PbMgC2O6 (R-3)

PbMgC2O6 was derived from SrMgC2O6 (R-3; itself a constructed crystal) by replacing Sr by Ba, then replacing Ba by Pb.

How was it computed?
Our DFT code relaxed the cell in HSE06, with our DFT code's soft PAW datasets, plane waves to 420 eV, Gaussian smearing of 0.02 eV. A copy was also relaxed with r2SCAN (our DFT code) and the machine-learned potential PET-OMat-S.

Computing times, on virtual CPUs of a shared AMD EPYC server
Method | k-points | One run
HSE06 (our DFT code) | 7×7×7 | 50 s on 4 CPUs
HSE06 (VASP) | 3×3×3 | not given
r2SCAN (our DFT code) | 7×7×7 | 49 s on 1 CPU
mBJ (VASP) | 7×7×7 | not given
rMGGAC (VASP) | 7×7×7 | not given
HISS (our DFT code) | 3×3×3 | 42 s on 1 CPU
HSE06+BSE (VASP) | 6×6×6 | not given
PET-OMat-S | n/a | under 1 s on 1 CPU
One run is the wall time to compute the 10-atom cell from scratch, at fixed geometry with those k-points, plus any analysis of its bands, orbitals and charges, which differs between methods. Semilocal runs correct the energies, forces and stresses of HSE06 (VASP) and HISS (our DFT code) for a coarse k-mesh, and a single run's time leaves them out. The time of a method with +BSE in its name includes its semilocal bands and screening, but not the run whose gap it borrows.

Spin-orbit coupling is left out of the properties listed below, though the crystal holds Pb. The formation energy's elemental references include diamond-cubic C.

Where are the atoms?
The crystal is trigonal (R-3). Its primitive cell in JSON:
{"lattice_angstrom": [[-2.4655, 4.2704, 0.0], [-2.4655, -4.2704, 0.0], [2.4655, -1.4235, 5.59]], "species": ["C", "C", "O", "O", "O", "O", "O", "O", "Mg", "Pb"], "fractional": [[0.5229, 0.7614, 0.2843], [0.4771, 0.2386, 0.7157], [0.7434, 0.0445, 0.2799], [0.2566, 0.9555, 0.7201], [0.581, 0.5365, 0.2799], [0.419, 0.4635, 0.7201], [0.2355, 0.6989, 0.2799], [0.7645, 0.3011, 0.7201], [0.0, 0.5, 0.5], [0.0, 0.0, 0.0]]}

What is known of its stability?
At 0 K, HSE06 finds no imaginary vibration at the zone centre.

What does the calculation predict?
Property | Method and value
Band gap (eV) | HSE06 gives 5.71, r2SCAN gives 4.81
Formation energy (eV/atom) | HSE06 gives −1.775, r2SCAN gives −1.878
Volume per atom (Å³) | HSE06 gives 11.77, r2SCAN gives 11.63, PET-OMat-S gives 12.10
Bulk modulus (GPa) | PET-OMat-S gives 81

In HSE06 the gap is indirect. Excitons were added by the Bethe-Salpeter equation (HSE06+BSE, in VASP), on r2SCAN bands moved rigidly to the gap of HSE06. In tests, such excitons' binding energies lay 10 to 90% above those of published calculations. The ions are held still. In a polar crystal their screening weakens the real binding, at times severalfold if it is well under 1 eV. The equation's k-mesh and limited bands can put its refractive index 5% off, or 10% near the absorption edge. HSE06's gap is often 1 to 3 eV too narrow in a wide-gap crystal, and about 1 eV in a thin film, which puts the excitons too low by as much, and an index up to 15% too high. In HSE06+BSE, the lowest direct exciton's binding energy is 1.87 eV, the lowest bright exciton's energy is 4.73 eV and the mean refractive index at 589 nm is 1.95. The binding energy counts from the smallest direct gap, and that exciton is dark or weak.